Relaxed structures from a DFT study of these cases:
- HfCl4 adsorbed on a full inhibitor layer of hexanethiol (bound by HexSH + OH* → C6H13S* + H2O; 4.2 per nm²) on amorphous HfO2 with 6.7 OH per nm²
- the reaction [C6H13S]* + HfCl4 → Cl* + [C6H13S]HfCl3 at a full inhibitor layer of hexanethiol (bound by HexSH + OH* → C6H13S* + H2O; 4.2 per nm²) on amorphous HfO2 with 6.7 OH per nm²
- the reaction O-H* + HfCl4 → O-HfCl3* + HCl at a full inhibitor layer of hexanethiol (bound by HexSH + OH* → C6H13S* + H2O; 4.2 per nm²) on amorphous HfO2 with 6.7 OH per nm²
- HfCl4 adsorbed on a full inhibitor layer of hexanethiol (bound by HexSH + OH* → C6H13S* + H2O; 4.2 per nm²), less one molecule per cell, on amorphous HfO2 with 6.7 OH per nm²
- the reaction O-H* + HfCl4 → O-HfCl3* + HCl at a full inhibitor layer of hexanethiol (bound by HexSH + OH* → C6H13S* + H2O; 4.2 per nm²), less one molecule per cell, on amorphous HfO2 with 6.7 OH per nm²
- the reaction HfCl4 → HfCl3* + Cl* at a full inhibitor layer of hexanethiol (bound by HexSH + OH* → C6H13S* + H2O; 4.2 per nm²), less one molecule per cell, on amorphous HfO2 with 6.7 OH per nm²
- the reaction [C6H13S]* + HfCl4 → Cl* + [C6H13S]HfCl3 at a full inhibitor layer of hexanethiol (bound by HexSH + OH* → C6H13S* + H2O; 4.2 per nm²), less one molecule per cell, on amorphous HfO2 with 6.7 OH per nm²

They can include metastable forms and reference structures, such as a clean host or a free molecule. Learned potentials proposed many of the starting structures, and made any amorphous part.

A slab (C24H62Hf28O59S4), relaxed in r2SCAN+rVV10 with the first 49 atoms held:
177
Lattice="11.0452 0 0 -0.3012 10.8186 0 0 0 32.5" pbc="T T F"
H 3.936 6.808 6
O 4.147 7.473 6.655
H 0.503 1.544 7.021
H 2.618 3.776 7.005
O 1.034 0.885 7.479
O 1.971 3.436 7.627
H 6.892 8.544 7.691
O 1.544 9.102 7.869
O 9.528 8.735 8.066
Hf 3.057 7.979 8.209
H 4.377 10.627 8.22
O 2.018 6.307 8.3
O 4.565 9.685 8.312
O 6.901 8.257 8.61
Hf -0.088 9.996 8.559
O 10.165 4.413 8.75
Hf 2.333 1.742 8.914
O 4.261 1.958 8.916
Hf 1.026 4.792 8.981
H 6.879 6.044 8.958
O 9.872 0.572 9.287
O 6.962 5.309 9.578
O 7.571 2.533 9.751
Hf 8.725 8.243 9.782
O 1.72 0.124 9.932
Hf 5.617 9.168 10.042
O 1.548 3.061 10.13
Hf 8.717 4.309 10.109
O 3.958 7.954 10.117
Hf 5.618 2.347 10.356
O 9.403 6.454 10.389
O 10.53 9.066 10.431
O 5.564 0.263 10.567
Hf 8.797 1.012 10.78
O 7.66 9.826 10.836
O 0.983 5.385 10.872
O 5.046 4.194 10.951
O 6.887 7.56 10.973
O 9.74 2.813 11.216
Hf 6.206 5.764 11.69
O 1.466 8.172 11.661
Hf 0.733 10.249 11.7
Hf -0.152 6.857 11.828
Hf 0.517 3.438 11.92
O 7.726 4.499 11.956
O 4.279 2.079 12.061
O 6.846 1.814 12.203
Hf 3.387 7.977 12.179
O 5.192 9.052 12.168
O 9.969 0.187 12.258
O 1.006 1.498 12.354
O 4.179 6.153 12.359
O 10.277 5.035 12.607
O 2.803 10.182 12.594
Hf 5.135 0.318 12.683
Hf 7.377 8.713 12.738
Hf 4.024 3.963 12.796
O 9.396 8.116 12.801
O 2.04 4.14 13.179
O 6.817 6.872 13.4
O 6.662 10.447 13.542
Hf 7.382 3.186 13.592
O 5.776 4.392 13.604
O 0.425 9.891 13.713
O 0.395 6.846 13.914
Hf 10.775 1.07 13.989
O -0.031 3.141 14.243
O 8.838 1.794 14.283
O 3.031 8.06 14.276
O 3.788 2.775 14.52
O 4.421 0.158 14.645
Hf 10.272 5.124 14.59
Hf 10.13 8.609 14.748
Hf 2.226 10.084 14.743
O 8.269 4.739 14.832
O 7.894 8.703 14.918
O 1.57 1.166 15.047
O 6.457 1.921 15.018
Hf 1.927 3.317 15.128
H 4.859 7.447 15.138
Hf 7.876 0.259 15.158
Hf 7.497 6.662 15.277
O 3.289 5.221 15.433
Hf 1.873 6.826 15.429
O 9.572 10.536 15.351
O 9.515 6.827 15.608
O 0.811 5.015 15.846
O 5.449 7.048 15.805
O 0.906 8.597 15.842
Hf 4.633 1.719 15.986
H 6.358 3.64 16.617
O 5.402 3.636 16.749
O 2.888 2.709 16.913
Hf 4.514 5.519 16.93
O 2.99 7.034 17.215
S 3.066 10.451 17.223
H 1.11 0.428 17.362
S 6.754 0.55 17.427
H 9.08 4.911 17.598
H 3.045 7.899 17.649
H 2.93 3.297 17.705
H 5.66 9.118 17.706
S 7.035 6.125 17.778
C 1.85 0.149 18.114
H 7.808 3.872 18.264
C 8.262 4.867 18.319
C 6.263 9.784 18.327
H 7.258 9.344 18.427
H 0.723 9.016 18.491
H 2.11 1.054 18.664
H 4.568 2.506 18.982
H 10.064 10.775 19.042
C 0.993 9.915 19.055
S 3.623 4.738 19.17
H 5.771 3.684 19.471
C 4.75 3.357 19.648
H 4.651 10.475 19.558
C 8.782 5.146 19.723
C 5.618 9.975 19.686
H 9.1 6.192 19.785
H 4.808 7.976 19.761
H 1.758 9.622 19.785
C -0.225 10.481 19.782
H 9.684 4.54 19.869
H 0.375 0.587 20.293
H 9.743 8.679 20.286
H 6.238 10.635 20.302
C 5.423 8.637 20.386
H 6.393 8.131 20.477
H 3.292 1.257 20.605
H 6.835 5.35 20.632
H 7.559 3.757 20.806
C 7.783 4.832 20.827
C 10.189 9.54 20.8
H 8.381 10.686 20.979
H 2.42 2.71 21.071
C 4.566 2.909 21.088
C 3.297 2.098 21.312
H 5.432 2.287 21.353
H -0.079 9.133 21.46
C 9.132 10.243 21.644
H 3.755 9.135 21.655
H 4.589 3.776 21.756
C 4.783 8.762 21.761
H 4.303 6.672 21.896
H 9.905 0.263 22.168
C 8.281 5.212 22.215
H 7.906 8.528 22.153
H 1.681 10.672 22.173
H 8.371 6.303 22.279
H 5.322 9.515 22.35
H 9.294 4.819 22.367
C 4.778 7.441 22.517
H 1.049 1.246 22.677
C 3.175 1.547 22.726
H 5.818 7.121 22.655
C 8.453 9.329 22.654
C 1.948 0.664 22.91
H 4.074 0.965 22.966
H 6.338 4.987 23.104
H 7.394 3.614 23.346
C 7.373 4.71 23.331
H 9.188 8.862 23.316
H 7.742 9.874 23.278
H 3.145 2.374 23.445
H 3.033 7.794 23.752
C 4.085 7.524 23.869
C 1.833 0.077 24.31
H 4.128 6.573 24.403
H 0.648 10.262 24.409
H 4.553 8.283 24.503
H 2.407 10.286 24.549
C 7.76 5.26 24.696
H 7.685 6.35 24.709
H 8.791 4.999 24.948
H 1.765 0.866 25.062
H 7.115 4.871 25.486

A slab (C24H62Hf28O59S4), relaxed in r2SCAN+rVV10 with the first 49 atoms held:
177
Lattice="11.0452 0 0 -0.3012 10.8186 0 0 0 32.5" pbc="T T F"
H 3.936 6.808 6
O 4.147 7.473 6.655
H 0.503 1.544 7.021
H 2.618 3.776 7.005
O 1.034 0.885 7.479
O 1.971 3.436 7.627
H 6.892 8.544 7.691
O 1.544 9.102 7.869
O 9.528 8.735 8.066
Hf 3.057 7.979 8.209
H 4.377 10.627 8.22
O 2.018 6.307 8.3
O 4.565 9.685 8.312
O 6.901 8.257 8.61
Hf -0.088 9.996 8.559
O 10.165 4.413 8.75
Hf 2.333 1.742 8.914
O 4.261 1.958 8.916
Hf 1.026 4.792 8.981
H 6.879 6.044 8.958
O 9.872 0.572 9.287
O 6.962 5.309 9.578
O 7.571 2.533 9.751
Hf 8.725 8.243 9.782
O 1.72 0.124 9.932
Hf 5.617 9.168 10.042
O 1.548 3.061 10.13
Hf 8.717 4.309 10.109
O 3.958 7.954 10.117
Hf 5.618 2.347 10.356
O 9.403 6.454 10.389
O 10.53 9.066 10.431
O 5.564 0.263 10.567
Hf 8.797 1.012 10.78
O 7.66 9.826 10.836
O 0.983 5.385 10.872
O 5.046 4.194 10.951
O 6.887 7.56 10.973
O 9.74 2.813 11.216
Hf 6.206 5.764 11.69
O 1.466 8.172 11.661
Hf 0.733 10.249 11.7
Hf -0.152 6.857 11.828
Hf 0.517 3.438 11.92
O 7.726 4.499 11.956
O 4.279 2.079 12.061
O 6.846 1.814 12.203
Hf 3.387 7.977 12.179
O 5.192 9.052 12.168
O 9.966 0.187 12.262
O 1.005 1.498 12.357
O 4.176 6.15 12.358
O 10.28 5.032 12.607
O 2.803 10.183 12.595
Hf 5.131 0.316 12.682
Hf 7.377 8.717 12.736
Hf 4.024 3.962 12.8
O 9.397 8.114 12.799
O 2.041 4.132 13.183
O 6.814 6.875 13.393
O 6.657 10.449 13.543
Hf 7.378 3.186 13.597
O 5.774 4.395 13.612
O 0.426 9.892 13.712
O 0.4 6.845 13.908
Hf 10.775 1.069 13.991
O 8.838 1.8 14.286
O -0.028 3.139 14.253
O 3.04 8.058 14.268
O 3.794 2.771 14.535
O 4.421 0.154 14.648
Hf 10.28 5.126 14.59
Hf 10.132 8.609 14.743
Hf 2.227 10.081 14.746
O 8.277 4.743 14.813
O 7.897 8.704 14.912
O 6.454 1.932 15.038
O 1.573 1.159 15.053
Hf 1.927 3.311 15.137
H 4.869 7.457 15.142
Hf 7.876 0.264 15.156
Hf 7.504 6.661 15.262
O 9.573 10.535 15.35
O 3.298 5.201 15.434
Hf 1.887 6.821 15.418
O 9.521 6.829 15.604
O 0.82 5.018 15.846
O 5.462 7.043 15.797
O 0.914 8.592 15.831
Hf 4.626 1.708 15.995
H 6.331 3.579 16.819
O 2.856 2.684 16.934
O 5.367 3.584 16.863
Hf 4.529 5.513 16.921
O 3.037 7.072 17.163
S 3.096 10.428 17.228
H 8.392 4.087 17.271
S 6.756 0.471 17.42
H 1.089 0.239 17.46
H 5.65 9.027 17.517
H 3.136 7.952 17.561
H 2.903 3.308 17.691
S 7.068 6.058 17.741
H 7.351 9.147 17.987
C 8.289 4.74 18.144
C 6.361 9.59 18.122
C 1.557 10.757 18.174
H 9.236 5.272 18.265
H 1.141 8.661 18.273
H 10.083 9.873 18.733
H 2.054 0.786 18.835
C 1.138 9.518 18.951
H 4.556 2.762 19.143
S 3.469 4.941 19.13
H 7.095 3.29 19.195
C 7.953 3.941 19.389
H 10.451 7.506 19.547
C -0.265 9.633 19.545
H 8.803 3.272 19.577
C 5.978 9.561 19.589
H 1.877 9.315 19.733
H 4.952 9.923 19.707
C 4.293 3.498 19.908
H 5.974 8.503 19.886
C 10.333 8.348 20.243
H 7.96 10.166 20.166
H 10.732 10.471 20.253
H 7.056 0.597 20.368
H 5.225 3.841 20.359
H 2.438 2.62 20.536
H 6.756 5.351 20.484
H 9.261 8.406 20.47
C 6.927 10.34 20.491
C 7.688 4.789 20.624
H 8.475 5.542 20.735
H 4.085 0.828 20.822
C 3.41 2.869 20.973
H 1.111 7.943 21.325
C 0.044 8.052 21.533
C 4.065 1.627 21.575
H 10.694 5.922 21.602
H 6.986 3.052 21.675
H 5.114 1.853 21.802
H 3.214 3.606 21.76
C 7.594 3.942 21.886
H 1.624 10.69 21.895
C 6.796 9.959 21.958
H 8.589 3.563 22.149
H 6.953 8.877 22.064
C 10.587 6.802 22.241
H -0.052 8.914 22.203
H 1.34 1.483 22.255
H 5.771 10.151 22.302
H 9.529 6.901 22.5
H 8.8 10.509 22.49
C 1.946 0.663 22.652
H 7.92 0.955 22.771
C 3.386 1.127 22.846
H 5.989 5.025 22.806
C 7.783 10.693 22.858
C 6.993 4.676 23.076
H 0.095 6.613 23.162
H 3.968 0.298 23.265
H 7.581 5.576 23.284
H 3.407 1.925 23.599
H -0.006 10.654 23.81
C 1.329 0.159 23.949
H 6.317 2.91 24.135
C 6.92 3.803 24.321
H 1.595 10.134 24.35
C 7.676 10.271 24.316
H 7.879 9.203 24.429
H 7.917 3.47 24.622
H 1.328 0.944 24.709
H 6.671 10.456 24.704
H 8.382 10.813 24.948
H 6.478 4.334 25.165

A slab (C24Cl4H62Hf29O59S4), relaxed in r2SCAN+rVV10 with the first 49 atoms held:
182
Lattice="11.0452 0 0 -0.3012 10.8186 0 0 0 32.5" pbc="T T F"
H 3.936 6.808 6
O 4.147 7.473 6.655
H 0.503 1.544 7.021
H 2.618 3.776 7.005
O 1.034 0.885 7.479
O 1.971 3.436 7.627
H 6.892 8.544 7.691
O 1.544 9.102 7.869
O 9.528 8.735 8.066
Hf 3.057 7.979 8.209
H 4.377 10.627 8.22
O 2.018 6.307 8.3
O 4.565 9.685 8.312
O 6.901 8.257 8.61
Hf -0.088 9.996 8.559
O 10.165 4.413 8.75
Hf 2.333 1.742 8.914
O 4.261 1.958 8.916
Hf 1.026 4.792 8.981
H 6.879 6.044 8.958
O 9.872 0.572 9.287
O 6.962 5.309 9.578
O 7.571 2.533 9.751
Hf 8.725 8.243 9.782
O 1.72 0.124 9.932
Hf 5.617 9.168 10.042
O 1.548 3.061 10.13
Hf 8.717 4.309 10.109
O 3.958 7.954 10.117
Hf 5.618 2.347 10.356
O 9.403 6.454 10.389
O 10.53 9.066 10.431
O 5.564 0.263 10.567
Hf 8.797 1.012 10.78
O 7.66 9.826 10.836
O 0.983 5.385 10.872
O 5.046 4.194 10.951
O 6.887 7.56 10.973
O 9.74 2.813 11.216
Hf 6.206 5.764 11.69
O 1.466 8.172 11.661
Hf 0.733 10.249 11.7
Hf -0.152 6.857 11.828
Hf 0.517 3.438 11.92
O 7.726 4.499 11.956
O 4.279 2.079 12.061
O 6.846 1.814 12.203
Hf 3.387 7.977 12.179
O 5.192 9.052 12.168
O 9.968 0.189 12.26
O 1.002 1.491 12.348
O 4.184 6.14 12.353
O 10.272 5.044 12.614
O 2.8 10.197 12.567
Hf 5.151 0.304 12.653
Hf 7.378 8.696 12.748
O 9.402 8.12 12.808
Hf 4.041 3.973 12.861
O 2.053 4.042 13.203
O 6.797 6.853 13.416
O 6.692 10.444 13.512
Hf 7.434 3.166 13.576
O 5.805 4.328 13.662
O 0.437 9.901 13.707
O 0.394 6.834 13.885
Hf 10.791 1.073 13.989
O -0.039 3.156 14.193
O 3.102 8.13 14.236
O 8.863 1.764 14.278
O 4.473 0.082 14.61
Hf 10.257 5.1 14.603
O 3.83 2.77 14.727
Hf 2.238 10.088 14.727
O 8.276 4.725 14.798
Hf 10.144 8.587 14.753
O 7.876 8.691 14.929
O 1.615 1.182 15.049
O 6.53 1.859 15.032
Hf 7.938 0.179 15.147
O 3.362 5.337 15.086
H 4.828 7.207 15.135
Hf 1.895 3.283 15.175
Hf 1.924 6.826 15.246
Hf 7.456 6.6 15.299
O 9.619 10.5 15.344
O 9.486 6.812 15.571
O 5.378 6.839 15.849
O 0.983 8.604 15.776
Hf 4.816 1.573 15.942
O 0.829 5.093 15.866
Hf 4.392 5.16 16.843
O 2.766 3.75 17.037
H 7.952 3.595 17.137
O 5.268 3.275 17.151
O 2.62 6.573 17.201
S 3.099 10.498 17.22
Cl -0.059 2.794 17.291
H 5.834 8.776 17.316
S 6.841 0.261 17.412
H 6.155 3.271 17.528
H 0.718 10.771 17.479
S 6.936 5.718 17.691
H 9.052 4.698 17.932
H 2.647 7.286 17.856
H 7.502 8.948 17.901
C 8.046 4.285 17.984
C 6.479 9.322 18.003
Hf 1.404 4.7 18.17
C 1.555 10.8 18.178
H 1.911 0.984 18.604
Cl 10.861 6.464 18.573
H 1.429 8.749 18.789
H 4.336 0.654 19.031
H 8.458 2.678 19.295
C 7.846 3.588 19.322
S 3.636 5.656 19.306
C 1.433 9.741 19.256
H 6.808 3.248 19.445
C 6 9.16 19.433
H 10.343 9.658 19.446
H 4.947 9.451 19.499
H 6.027 8.081 19.637
H 2.312 9.79 19.905
C 0.16 9.881 20.085
Cl 4.402 1.313 20.157
Cl 1.154 3.565 20.248
H 7.104 0.159 20.254
H 0.348 0.104 20.413
H 9.3 4.727 20.414
H 7.858 9.582 20.43
C 8.252 4.431 20.521
H 7.672 5.364 20.536
C 6.811 9.905 20.482
H 5.429 4.942 20.686
H 4.061 3.818 20.774
C 4.343 4.866 20.782
H 0.466 7.947 20.984
C 0.17 8.954 21.301
H 10.201 8.86 21.7
H 8.649 2.757 21.809
C 8.06 3.683 21.832
H 5.162 9.796 21.846
H 7.011 3.369 21.922
H 4.031 6.676 21.864
C 6.252 9.688 21.886
C 3.847 5.608 22.02
H 2.114 9.544 22.034
H 2.761 5.488 22.096
H 9.152 0.023 22.211
H 6.449 8.655 22.202
H 3.285 2.718 22.375
C 1.094 9.43 22.418
H 6.835 0.861 22.633
H 0.78 10.43 22.74
H 4.977 2.525 22.813
C 6.802 10.658 22.928
H 9.51 4.768 22.985
C 8.451 4.496 23.057
H 5.588 4.99 23.136
H 7.896 5.442 23.056
C 8.31 10.564 23.12
C 3.968 2.654 23.227
C 4.523 5.171 23.326
H 1.434 7.483 23.307
H 8.606 9.545 23.382
H 3.657 0.518 23.467
C 1.107 8.482 23.608
H 8.953 0.406 23.919
H 6.301 10.475 23.884
C 3.918 3.953 24.023
H 4.482 6.015 24.022
H 0.109 8.384 24.042
C 3.607 1.433 24.061
H 2.877 4.17 24.291
H 8.769 2.82 24.391
H 7.136 3.477 24.447
C 8.192 3.747 24.357
H 1.78 8.832 24.394
H 2.593 1.516 24.459
H 4.289 1.322 24.908
H 4.45 3.806 24.971
H 8.461 4.342 25.231

A slab (C24Cl3H61Hf29O59S4), relaxed in r2SCAN+rVV10 with the first 49 atoms held:
180
Lattice="11.0452 0 0 -0.3012 10.8186 0 0 0 32.5" pbc="T T F"
H 3.936 6.808 6
O 4.147 7.473 6.655
H 0.503 1.544 7.021
H 2.618 3.776 7.005
O 1.034 0.885 7.479
O 1.971 3.436 7.627
H 6.892 8.544 7.691
O 1.544 9.102 7.869
O 9.528 8.735 8.066
Hf 3.057 7.979 8.209
H 4.377 10.627 8.22
O 2.018 6.307 8.3
O 4.565 9.685 8.312
O 6.901 8.257 8.61
Hf -0.088 9.996 8.559
O 10.165 4.413 8.75
Hf 2.333 1.742 8.914
O 4.261 1.958 8.916
Hf 1.026 4.792 8.981
H 6.879 6.044 8.958
O 9.872 0.572 9.287
O 6.962 5.309 9.578
O 7.571 2.533 9.751
Hf 8.725 8.243 9.782
O 1.72 0.124 9.932
Hf 5.617 9.168 10.042
O 1.548 3.061 10.13
Hf 8.717 4.309 10.109
O 3.958 7.954 10.117
Hf 5.618 2.347 10.356
O 9.403 6.454 10.389
O 10.53 9.066 10.431
O 5.564 0.263 10.567
Hf 8.797 1.012 10.78
O 7.66 9.826 10.836
O 0.983 5.385 10.872
O 5.046 4.194 10.951
O 6.887 7.56 10.973
O 9.74 2.813 11.216
Hf 6.206 5.764 11.69
O 1.466 8.172 11.661
Hf 0.733 10.249 11.7
Hf -0.152 6.857 11.828
Hf 0.517 3.438 11.92
O 7.726 4.499 11.956
O 4.279 2.079 12.061
O 6.846 1.814 12.203
Hf 3.387 7.977 12.179
O 5.192 9.052 12.168
O 9.967 0.187 12.26
O 1.001 1.49 12.347
O 4.184 6.14 12.353
O 10.271 5.045 12.613
O 2.802 10.197 12.566
Hf 5.147 0.304 12.655
Hf 7.377 8.698 12.746
O 9.401 8.119 12.812
Hf 4.044 3.973 12.861
O 2.056 4.041 13.197
O 6.794 6.856 13.415
O 6.692 10.444 13.513
Hf 7.431 3.164 13.578
O 5.805 4.332 13.667
O 0.436 9.899 13.709
O 0.397 6.83 13.887
Hf 10.786 1.069 13.986
O -0.04 3.155 14.182
O 3.099 8.129 14.239
O 8.86 1.761 14.279
O 4.476 0.079 14.612
Hf 10.256 5.098 14.599
O 3.834 2.769 14.725
Hf 2.238 10.088 14.737
O 8.277 4.725 14.796
Hf 10.144 8.588 14.757
O 7.871 8.691 14.938
O 1.611 1.181 15.043
O 6.527 1.859 15.033
O 3.361 5.342 15.079
Hf 7.933 0.178 15.15
Hf 1.898 3.271 15.158
Hf 1.923 6.831 15.25
H 4.829 7.239 15.159
Hf 7.454 6.605 15.296
O 9.615 10.501 15.346
O 9.485 6.81 15.568
O 0.977 8.6 15.783
O 0.834 5.085 15.864
O 5.38 6.853 15.862
Hf 4.812 1.564 15.957
Hf 4.396 5.153 16.822
O 2.765 3.728 17.021
H 7.952 3.588 17.122
O 5.266 3.273 17.166
O 2.641 6.569 17.207
S 3.113 10.496 17.206
Cl -0.071 2.784 17.266
S 6.841 0.334 17.419
H 1.077 0.138 17.507
H 6.169 3.272 17.505
H 5.704 8.898 17.535
S 6.938 5.716 17.684
H 9.073 4.732 17.819
C 8.08 4.302 17.943
H 2.654 7.284 17.86
Hf 1.395 4.687 18.128
H 7.378 9.023 18.113
C 1.918 0.071 18.198
C 6.383 9.473 18.166
Cl -0.163 6.487 18.486
H 2.058 1.056 18.647
H 1.359 8.841 18.77
H 10.289 10 19.216
H 8.703 2.799 19.283
C 7.991 3.633 19.305
S 3.65 5.542 19.301
C 1.376 9.825 19.253
H 7.003 3.179 19.461
C 5.89 9.508 19.6
H 4.87 9.907 19.62
H 5.82 8.461 19.925
H 2.206 9.821 19.967
C 0.041 10.025 19.97
Cl 1.065 3.587 20.228
H 9.266 5.082 20.239
H 7.016 0.538 20.343
H 0.31 0.209 20.417
H 5.461 4.498 20.418
H 7.817 9.997 20.429
H 4.015 3.473 20.46
C 8.334 4.556 20.465
C 4.383 4.489 20.59
H 7.565 5.334 20.568
H -0.073 7.972 20.598
C 6.77 10.285 20.572
C -0.231 8.962 21.034
H 9.758 8.998 21.323
H 9.311 3.082 21.678
C 8.49 3.803 21.776
H 4.317 6.133 21.938
H 3.125 2.292 22.028
H 7.588 3.21 21.973
C 4.058 5.07 21.964
H 1.681 9.084 22.017
C 6.347 10.047 22.021
H 2.977 5.017 22.131
H 5.257 10.136 22.086
H 9.265 0.356 22.16
H 4.808 1.805 22.167
H 6.585 9.011 22.295
C 0.621 9.09 22.289
C 3.898 2.007 22.748
H 9.657 5.318 22.744
H 6.99 1.206 22.79
H 5.826 4.145 22.779
H 0.613 6.995 22.826
H 0.43 10.058 22.765
H 2.963 10.745 22.793
C 7.28 0.178 23.035
C 8.764 4.721 22.959
C 8.798 0.088 23.11
C 4.814 4.397 23.116
H 7.939 5.438 23.06
C 0.359 7.959 23.275
H 8.814 9.89 23.36
C 3.465 0.747 23.482
H 10.349 7.921 23.558
C 4.155 3.159 23.714
H 9.196 0.759 23.872
H 4.942 5.132 23.916
H 6.555 10.79 24.023
H 2.551 0.925 24.055
H 4.237 0.418 24.182
H 9.811 3.289 24.2
H 3.203 3.445 24.179
H 0.947 8.069 24.189
C 8.949 3.959 24.262
H 4.791 2.794 24.53
H 8.071 3.345 24.485
H 9.11 4.631 25.106

A slab (C24H62Hf28O59S4), relaxed in r2SCAN+rVV10 with the first 49 atoms held:
177
Lattice="11.0452 0 0 -0.3012 10.8186 0 0 0 32.5" pbc="T T F"
H 3.936 6.808 6
O 4.147 7.473 6.655
H 0.503 1.544 7.021
H 2.618 3.776 7.005
O 1.034 0.885 7.479
O 1.971 3.436 7.627
H 6.892 8.544 7.691
O 1.544 9.102 7.869
O 9.528 8.735 8.066
Hf 3.057 7.979 8.209
H 4.377 10.627 8.22
O 2.018 6.307 8.3
O 4.565 9.685 8.312
O 6.901 8.257 8.61
Hf -0.088 9.996 8.559
O 10.165 4.413 8.75
Hf 2.333 1.742 8.914
O 4.261 1.958 8.916
Hf 1.026 4.792 8.981
H 6.879 6.044 8.958
O 9.872 0.572 9.287
O 6.962 5.309 9.578
O 7.571 2.533 9.751
Hf 8.725 8.243 9.782
O 1.72 0.124 9.932
Hf 5.617 9.168 10.042
O 1.548 3.061 10.13
Hf 8.717 4.309 10.109
O 3.958 7.954 10.117
Hf 5.618 2.347 10.356
O 9.403 6.454 10.389
O 10.53 9.066 10.431
O 5.564 0.263 10.567
Hf 8.797 1.012 10.78
O 7.66 9.826 10.836
O 0.983 5.385 10.872
O 5.046 4.194 10.951
O 6.887 7.56 10.973
O 9.74 2.813 11.216
Hf 6.206 5.764 11.69
O 1.466 8.172 11.661
Hf 0.733 10.249 11.7
Hf -0.152 6.857 11.828
Hf 0.517 3.438 11.92
O 7.726 4.499 11.956
O 4.279 2.079 12.061
O 6.846 1.814 12.203
Hf 3.387 7.977 12.179
O 5.192 9.052 12.168
O 9.971 0.188 12.257
O 1.009 1.498 12.357
O 4.18 6.152 12.357
O 10.279 5.034 12.613
O 2.803 10.183 12.595
Hf 5.133 0.316 12.683
Hf 7.379 8.715 12.739
Hf 4.024 3.962 12.798
O 9.4 8.119 12.799
O 2.041 4.13 13.181
O 6.834 6.867 13.394
O 6.658 10.445 13.547
Hf 7.385 3.19 13.587
O 5.778 4.394 13.604
O 0.424 9.89 13.713
O 0.391 6.847 13.916
Hf 10.779 1.07 13.99
O 8.842 1.799 14.273
O -0.027 3.139 14.251
O 3.028 8.055 14.268
O 3.795 2.78 14.529
O 4.417 0.17 14.643
Hf 10.274 5.121 14.598
Hf 10.129 8.608 14.749
Hf 2.219 10.092 14.748
O 8.271 4.734 14.843
O 7.898 8.694 14.915
O 6.459 1.934 15.012
O 1.571 1.164 15.055
Hf 1.93 3.314 15.135
H 4.858 7.388 15.062
Hf 7.884 0.273 15.154
Hf 7.5 6.653 15.272
O 9.571 10.535 15.342
O 3.278 5.212 15.423
Hf 1.871 6.83 15.421
O 9.518 6.825 15.616
O 5.441 7.009 15.746
O 0.912 8.603 15.845
O 0.812 5.014 15.852
Hf 4.654 1.728 15.984
H 6.374 3.65 16.675
O 5.416 3.639 16.798
O 2.895 2.683 16.925
Hf 4.499 5.523 16.922
O 2.995 7.039 17.198
S 3.204 10.399 17.165
S 6.832 0.57 17.433
H 3.099 7.917 17.595
H 7.126 9.067 17.619
H 2.94 3.287 17.705
S 6.931 6.27 17.792
H 5.457 9.37 18.095
C 6.482 9.723 18.206
H 1.879 0.907 18.297
H 1.136 10.007 18.295
H 7.754 4.117 18.54
H 9.025 5.347 18.463
C 1.954 10.715 18.459
C 7.996 5.158 18.775
H 4.515 2.547 19.124
S 3.558 4.782 19.145
H 8.975 0.107 19.268
H 3.731 8.796 19.423
H 8.989 9.2 19.353
H 5.698 3.742 19.6
C 4.661 3.438 19.742
C 6.931 9.732 19.654
C 8.417 10.014 19.821
C 2.565 10.55 19.847
H 3.731 0.4 19.939
H 2.134 8.447 20.065
H 6.69 8.751 20.083
C 2.993 9.124 20.167
H 6.346 10.471 20.212
H 10.587 5.035 20.291
C 7.795 5.431 20.261
H 6.735 5.297 20.499
H 8.019 6.485 20.465
H 2.134 0.069 20.588
H 10.903 0.475 20.807
H 8.619 3.505 20.792
H 5.572 1.307 21.024
H 4.878 7.322 20.974
H -0.158 9.581 21.035
C 4.401 3.102 21.199
C 8.657 4.54 21.156
H 3.401 2.667 21.297
C 10.107 4.995 21.276
C 8.837 10.178 21.272
C 10.328 10.436 21.432
H 1.832 4.809 21.544
C 3.617 8.961 21.546
H 8.58 0.195 21.713
C 5.449 2.133 21.734
H 10.119 6.024 21.661
H 3.358 6.83 21.666
H 4.428 9.691 21.662
H 6.422 2.639 21.773
H -0.022 3.11 21.758
H 4.397 4.019 21.798
C 4.167 7.559 21.775
H 8.552 9.287 21.848
C -0.111 4.109 22.2
H 8.217 4.522 22.159
H 2.878 9.201 22.322
C 1.273 4.681 22.473
H 6.141 10.706 22.926
C 10.735 10.7 22.874
H 1.063 0.073 22.968
H 4.178 0.995 23.038
H 1.198 5.66 22.955
C 5.113 1.565 23.105
H 1.857 4.032 23.13
H 10.393 3.976 23.145
C 4.841 7.392 23.128
H 5.673 8.092 23.244
H 10.507 0.751 23.273
H 5.237 6.382 23.256
H 10.492 9.845 23.512
C 6.212 0.669 23.66
H 7.132 1.256 23.771
H 4.919 2.385 23.808
H 4.139 7.577 23.946
H 4.654 10.218 24.88
C 5.842 0.027 24.989
H 6.348 10.218 25.372
H 5.621 0.786 25.742
